Relaxed structures from a DFT study of Gd in place of Hf at the 180° domain wall on (010) in polar orthorhombic (Pca21) Hf0.5Zr0.5O2

They can include metastable forms and reference structures, such as a clean host or a free molecule. Learned potentials proposed many of the starting structures, and made any amorphous part.

The defect with the wall at one place (GdHf35O144Zr36, charge -1), relaxed in r2SCAN+rVV10:
216
Lattice="5.0629 5.2509 0 -5.0629 5.2509 0 -0.0001 0.0004 45.5355" pbc="T T T"
O 1.213 3.772 0.002
O -1.298 4.105 0.024
O 3.765 4.105 0.024
O -3.862 6.318 0.024
O 1.201 6.318 0.024
O 1.213 9.023 0.001
Hf 0.001 2.555 1.212
Zr -2.493 5.346 1.234
Zr 2.569 5.346 1.234
Hf 0 7.806 1.212
O 1.729 1.953 2.241
O 1.729 7.204 2.241
O -0.798 6.057 2.279
O 4.265 6.057 2.279
O -0.873 3.465 2.8
O -3.406 4.544 2.848
O 1.657 4.544 2.848
O -0.873 8.716 2.801
Zr -2.591 2.795 3.888
Zr 2.472 2.795 3.888
Hf -0.062 5.132 3.905
Hf -0.062 10.383 3.905
O -1.297 1.458 4.896
O -3.844 6.473 4.893
O 1.219 6.473 4.893
O -1.297 6.709 4.896
O 1.214 3.857 5.252
O -1.3 4.072 5.251
O 3.763 4.071 5.251
O 1.214 9.108 5.252
Hf -0.043 2.49 6.254
Zr -2.574 5.433 6.261
Zr 2.489 5.433 6.261
Hf -0.043 7.742 6.254
O 1.778 1.977 7.228
O 1.778 7.228 7.228
O -0.743 5.995 7.254
O 4.32 5.995 7.254
O -0.756 3.374 7.928
O -0.756 8.625 7.928
O -3.298 4.597 7.955
O 1.765 4.597 7.955
Zr -2.587 2.81 8.945
Zr 2.476 2.81 8.945
Hf -0.056 5.109 8.951
Hf -0.057 10.36 8.951
O -1.303 1.429 9.911
O -3.85 6.492 9.909
O 1.213 6.492 9.91
O -1.304 6.68 9.912
O 1.203 3.869 10.303
O -1.313 4.051 10.302
O 3.75 4.051 10.302
O 1.203 9.121 10.303
Hf -0.054 2.479 11.29
Zr -2.585 5.436 11.299
Zr 2.478 5.436 11.299
Hf -0.053 7.73 11.29
O 1.78 1.978 12.25
O -0.741 5.985 12.278
O 4.323 5.983 12.276
O 1.78 7.229 12.251
O -0.753 3.365 12.963
O -3.295 4.597 12.991
O 1.768 4.596 12.99
O -0.751 8.615 12.964
Zr -2.593 2.807 13.985
Zr 2.471 2.805 13.985
Hf -0.062 5.103 13.989
Hf -0.061 10.356 13.99
O -1.308 1.425 14.936
O -3.852 6.489 14.94
O 1.209 6.488 14.938
O -1.308 6.675 14.943
O 1.193 3.864 15.332
O -1.324 4.048 15.329
O 3.739 4.046 15.327
O 1.193 9.118 15.336
Hf -0.063 2.474 16.328
Zr -2.592 5.43 16.342
Zr 2.471 5.43 16.337
Hf -0.062 7.726 16.328
O 1.758 1.968 17.293
O -0.755 5.985 17.317
O 4.313 5.977 17.299
O 1.765 7.222 17.283
O -0.775 3.37 17.983
O -3.301 4.598 18.028
O 1.745 4.588 18.012
O -0.768 8.62 17.984
Zr -2.603 2.791 19.023
Zr 2.471 2.798 19.023
Hf -0.068 5.092 19.025
Hf -0.068 10.362 19.029
O -1.309 1.428 19.943
O -3.864 6.477 20.031
O 1.2 6.468 19.99
O -1.317 6.671 19.986
O 3.722 4.075 20.332
O 1.185 3.822 20.351
O -1.323 4.036 20.37
O 1.177 9.082 20.357
Hf -0.085 2.474 21.382
Zr -2.59 5.396 21.392
Zr 2.425 5.411 21.388
Hf -0.091 7.727 21.383
O -0.881 6.024 22.426
O 4.002 6.189 22.405
O 1.546 1.764 22.549
O 1.54 7.092 22.485
O -0.904 8.638 22.92
O -3.16 4.399 22.973
O 1.715 4.509 23.008
O -0.705 3.382 23.059
Zr -2.442 2.673 24.036
Gd -4.966 5.273 24.035
Zr 2.571 2.732 24.09
Hf 0.029 5.189 24.067
O -1.218 6.712 25.221
O 1.235 3.764 25.277
O 3.762 4.109 25.337
O -1.245 4.174 25.323
O 1.257 6.387 25.3
O 1.329 8.919 25.323
O -1.298 1.506 25.414
O -3.735 6.535 25.508
Hf -0.03 2.727 26.523
Zr -2.607 5.131 26.534
Zr 2.468 5.165 26.505
Hf -0.056 7.953 26.468
O -1.768 3.317 27.592
O 0.756 4.473 27.596
O -1.779 8.535 27.57
O 0.721 9.73 27.575
O 0.775 7.074 28.124
O 0.731 1.848 28.211
O 3.291 5.935 28.209
O -1.754 5.954 28.184
Hf -0.016 0.129 29.201
Hf -0.011 5.383 29.193
Zr -2.552 7.717 29.186
Zr 2.519 7.704 29.182
O 1.241 3.813 30.233
O -1.271 4.031 30.229
O 3.786 4.029 30.232
O 1.239 9.057 30.219
O -1.304 1.397 30.598
O -3.85 6.431 30.606
O 1.209 6.437 30.583
O -1.303 6.652 30.585
Hf -0.026 2.763 31.549
Hf -0.028 8.015 31.547
Zr -2.558 5.073 31.552
Zr 2.501 5.075 31.555
O -1.845 3.28 32.564
O 0.677 4.5 32.593
O -1.844 8.533 32.565
O 0.678 9.749 32.591
O 0.659 1.886 33.27
O -1.857 5.899 33.291
O 3.204 5.896 33.295
O 0.664 7.134 33.262
Hf -0.033 0.141 34.246
Hf -0.033 5.393 34.247
Zr -2.566 7.691 34.237
Zr 2.498 7.69 34.237
O -1.286 4.006 35.249
O 3.777 4.006 35.25
O 1.23 3.821 35.252
O 1.23 9.071 35.251
O -1.305 1.384 35.64
O -3.852 6.441 35.638
O 1.211 6.442 35.637
O -1.305 6.636 35.638
Hf -0.031 2.763 36.588
Zr -2.564 5.065 36.593
Zr 2.499 5.066 36.593
Hf -0.031 8.015 36.588
O -1.848 3.281 37.599
O 0.673 4.496 37.626
O -1.848 8.532 37.599
O 0.673 9.746 37.626
O 0.651 1.88 38.296
O -1.869 5.898 38.321
O 3.194 5.897 38.322
O 0.652 7.131 38.296
Hf -0.05 0.133 39.284
Hf -0.05 5.385 39.284
Zr -2.582 7.692 39.276
Zr 2.481 7.692 39.276
O 1.213 3.803 40.304
O -1.302 4.019 40.302
O 3.761 4.019 40.302
O 1.213 9.054 40.303
O -1.317 1.405 40.658
O -3.864 6.414 40.656
O 1.199 6.414 40.656
O -1.317 6.656 40.658
Hf -0.032 2.743 41.635
Hf -0.031 7.994 41.635
Zr -2.565 5.08 41.651
Zr 2.498 5.08 41.651
O -1.738 3.34 42.711
O -1.738 8.591 42.711
O 0.791 4.401 42.76
O 0.791 9.652 42.76
O 0.698 1.815 43.269
O -1.828 5.926 43.307
O 3.235 5.925 43.307
O 0.698 7.066 43.269
Zr 2.387 2.531 44.302
Hf -0.104 5.319 44.326
Hf 4.959 5.319 44.326
Zr 2.388 7.782 44.302
O -1.315 1.56 45.526
O -1.315 6.811 45.526

The defect with the wall at one place (GdHf35O144Zr36, charge -1), relaxed in r2SCAN+rVV10:
216
Lattice="5.0629 5.2509 0 -5.0629 5.2509 0 -0.0001 0.0004 45.5355" pbc="T T T"
O 1.218 3.77 0
O -1.292 4.105 0.027
O 3.771 4.105 0.027
O -3.858 6.317 0.024
O 1.205 6.316 0.024
O 1.218 9.021 0
Hf 0.002 2.556 1.21
Zr -2.489 5.347 1.234
Zr 2.574 5.347 1.234
Hf 0.002 7.807 1.21
O 1.732 1.957 2.24
O 1.732 7.207 2.24
O -0.795 6.059 2.278
O 4.268 6.059 2.278
O -0.87 3.466 2.801
O -3.404 4.548 2.848
O 1.659 4.548 2.848
O -0.87 8.717 2.801
Zr -2.591 2.799 3.887
Zr 2.472 2.799 3.887
Hf -0.061 5.135 3.904
Hf -0.061 10.386 3.905
O -1.299 1.461 4.895
O -3.845 6.477 4.893
O 1.218 6.478 4.893
O -1.299 6.712 4.895
O 1.213 3.861 5.252
O -1.302 4.076 5.251
O 3.761 4.076 5.251
O 1.213 9.112 5.252
Hf -0.046 2.495 6.253
Zr -2.576 5.438 6.26
Zr 2.487 5.438 6.26
Hf -0.046 7.746 6.253
O 1.775 1.982 7.228
O 1.775 7.233 7.228
O -0.746 6 7.254
O 4.317 6 7.254
O -0.76 3.38 7.928
O -0.76 8.631 7.928
O -3.302 4.603 7.954
O 1.761 4.603 7.954
Zr -2.592 2.817 8.944
Zr 2.471 2.817 8.944
Hf -0.061 5.116 8.95
Hf -0.061 10.367 8.95
O -1.309 1.436 9.91
O -3.856 6.5 9.908
O 1.207 6.5 9.909
O -1.309 6.687 9.91
O 1.198 3.878 10.302
O -1.319 4.059 10.301
O 3.744 4.059 10.301
O 1.198 9.129 10.303
Hf -0.06 2.488 11.289
Zr -2.591 5.445 11.297
Zr 2.472 5.445 11.297
Hf -0.06 7.739 11.289
O 1.775 1.988 12.247
O 1.775 7.239 12.249
O -0.747 5.993 12.275
O 4.318 5.992 12.274
O -0.759 3.374 12.963
O -3.303 4.608 12.991
O 1.761 4.607 12.99
O -0.758 8.624 12.965
Zr -2.603 2.82 13.983
Zr 2.461 2.817 13.983
Hf -0.072 5.113 13.989
Hf -0.072 10.365 13.989
O 1.2 1.252 14.931
O -1.319 1.433 14.931
O 1.198 6.502 14.933
O -1.318 6.682 14.938
O 1.183 3.88 15.332
O -1.335 4.057 15.33
O 3.728 4.053 15.329
O 1.183 9.133 15.336
Hf -0.072 2.484 16.325
Zr -2.604 5.446 16.337
Zr 2.463 5.445 16.333
Hf -0.072 7.736 16.325
O 1.767 1.994 17.272
O -0.756 5.992 17.308
O 4.323 5.978 17.282
O 1.77 7.242 17.268
O -0.777 3.379 17.986
O -3.311 4.619 18.032
O 1.745 4.608 18.02
O -0.765 8.623 17.995
Zr -2.631 2.823 19.018
Zr 2.449 2.818 19.021
Hf -0.087 5.102 19.025
Hf -0.095 10.37 19.031
O -1.349 1.428 19.887
O 1.177 1.267 19.976
O 1.173 6.512 19.955
O -1.343 6.667 19.973
O 3.705 4.044 20.348
O 1.171 3.875 20.366
O -1.345 4.027 20.373
O 1.164 9.144 20.39
Hf -0.095 2.472 21.347
Zr -2.597 5.442 21.37
Zr 2.426 5.452 21.361
Hf -0.087 7.724 21.364
O 4.207 6.017 22.2
O -0.724 5.931 22.312
O 1.687 1.905 22.396
O 1.724 7.224 22.351
O -0.84 8.524 23.008
O -0.679 3.3 23.105
O -3.105 4.552 23.075
O 1.785 4.595 23.09
Gd -0.038 10.424 24.036
Zr -2.563 2.804 24.077
Zr 2.469 2.81 24.091
Hf -0.052 5.111 24.06
O 1.216 6.481 25.078
O -1.273 6.666 25.057
O -1.336 1.51 25.2
O -3.774 6.578 25.211
O 1.194 3.891 25.447
O -1.283 4.104 25.439
O 3.708 3.998 25.525
O 1.277 9.06 25.498
Zr 2.471 5.428 26.447
Hf -0.062 7.758 26.41
Hf -0.042 2.534 26.458
Zr -2.57 5.414 26.459
O 1.564 1.852 27.643
O 4.115 6.146 27.636
O -0.936 6.151 27.601
O 1.58 7.108 27.572
O -0.8 3.488 28.062
O -3.303 4.547 28.119
O 1.736 4.538 28.094
O -0.75 8.709 28.082
Zr -2.441 2.702 29.079
Hf -4.995 5.202 29.111
Hf 0.053 5.197 29.113
Zr -2.412 7.971 29.084
O 1.296 3.684 30.337
O 1.298 8.926 30.349
O -1.307 1.494 30.385
O -1.217 4.184 30.376
O 3.848 4.196 30.379
O -3.864 6.375 30.443
O 1.207 6.379 30.402
O -1.3 6.734 30.375
Hf -0.039 2.694 31.54
Hf -0.045 7.948 31.544
Zr -2.608 5.139 31.563
Zr 2.454 5.151 31.559
O -1.77 3.293 32.604
O 0.754 4.442 32.635
O -1.777 8.543 32.597
O 0.754 9.688 32.644
O 0.777 1.804 33.187
O -1.744 5.941 33.22
O 3.319 5.938 33.222
O 0.786 7.048 33.173
Hf -0.006 0.114 34.238
Hf -0.006 5.362 34.235
Zr -2.542 7.702 34.218
Zr 2.523 7.702 34.218
O 1.242 3.789 35.263
O -1.273 4.02 35.26
O 3.789 4.02 35.259
O 1.243 9.039 35.264
O -1.296 1.392 35.618
O -3.842 6.419 35.619
O 1.219 6.418 35.614
O -1.295 6.642 35.615
Hf -0.022 2.748 36.589
Zr -2.555 5.064 36.594
Zr 2.507 5.064 36.593
Hf -0.023 7.999 36.588
O -1.826 3.278 37.605
O 0.694 4.482 37.632
O -1.827 8.529 37.604
O 0.694 9.733 37.632
O 0.676 1.865 38.288
O -1.845 5.897 38.313
O 3.218 5.896 38.313
O 0.677 7.115 38.286
Hf -0.037 0.123 39.282
Hf -0.037 5.374 39.282
Zr -2.57 7.688 39.274
Zr 2.493 7.687 39.274
O 1.223 3.793 40.306
O -1.292 4.015 40.304
O 3.771 4.015 40.304
O 1.223 9.043 40.306
O -1.308 1.401 40.656
O -3.854 6.405 40.653
O 1.209 6.405 40.653
O -1.308 6.652 40.655
Hf -0.022 2.735 41.634
Hf -0.022 7.986 41.634
Zr -2.555 5.075 41.652
Zr 2.507 5.075 41.652
O -1.724 3.337 42.714
O -1.724 8.588 42.714
O 0.806 4.391 42.765
O 0.806 9.641 42.765
O 0.71 1.804 43.265
O -1.818 5.922 43.305
O 3.245 5.922 43.305
O 0.71 7.055 43.265
Zr 2.392 2.529 44.299
Hf -0.097 5.314 44.326
Hf 4.966 5.314 44.326
Zr 2.391 7.78 44.299
O -1.311 1.559 45.523
O -1.311 6.81 45.523
